Relaxed structures: Im-3m Nb(100) on Fm-3m YPo(100)

2 cells of Nb(100) on 1 of YPo(100), with [011] along [011]; the film is strained by −4.3% and −4.3% in the plane and +4.7% along its normal. The learned potential PET-MAD placed the film on the substrate, for up to three pairs of terminations. DFT then relaxed up to 6 Å on each side of the interface, with the rest of the substrate held and the rest of the film rigid, and the same atoms of each slab alone.

The interface (Nb14Po4Y4), relaxed in r2SCAN+rVV10:
22
Lattice="4.4584 0 0 0 4.4584 0 0 0 35.84" pbc="T T F"
Po 0.074 0.021 6.612
Y 2.306 2.249 7.503
Y 0.079 0.018 9.752
Po 2.297 2.248 10.578
Po 0.064 0.011 13.265
Y 2.292 2.24 13.823
Y 0.057 4.457 16.519
Po 2.286 2.228 16.94
Nb 0.055 2.226 19.061
Nb 2.287 4.455 19.061
Nb 2.286 2.228 20.844
Nb 0.057 4.457 20.78
Nb 2.287 0 22.466
Nb 0.058 2.229 22.466
Nb 0.057 0.001 24.205
Nb 2.287 2.23 24.205
Nb 2.285 0 25.926
Nb 0.056 2.229 25.926
Nb 2.285 2.228 27.627
Nb 0.056 4.457 27.627
Nb 0.054 2.226 29.257
Nb 2.284 4.456 29.257

The strained slab of Im-3m Nb(100) alone (Nb14), relaxed in r2SCAN+rVV10:
14
Lattice="4.4584 0 0 0 4.4584 0 0 0 24" pbc="T T F"
Nb 0.058 2.226 6.877
Nb 2.287 4.455 6.877
Nb 2.288 2.228 8.548
Nb 0.059 4.457 8.548
Nb 2.289 0 10.23
Nb 0.06 2.229 10.23
Nb 0.06 0.001 11.999
Nb 2.289 2.23 11.999
Nb 2.288 0 13.72
Nb 0.059 2.229 13.72
Nb 2.288 2.229 15.421
Nb 0.059 4.458 15.421
Nb 0.057 2.227 17.051
Nb 2.287 4.456 17.051
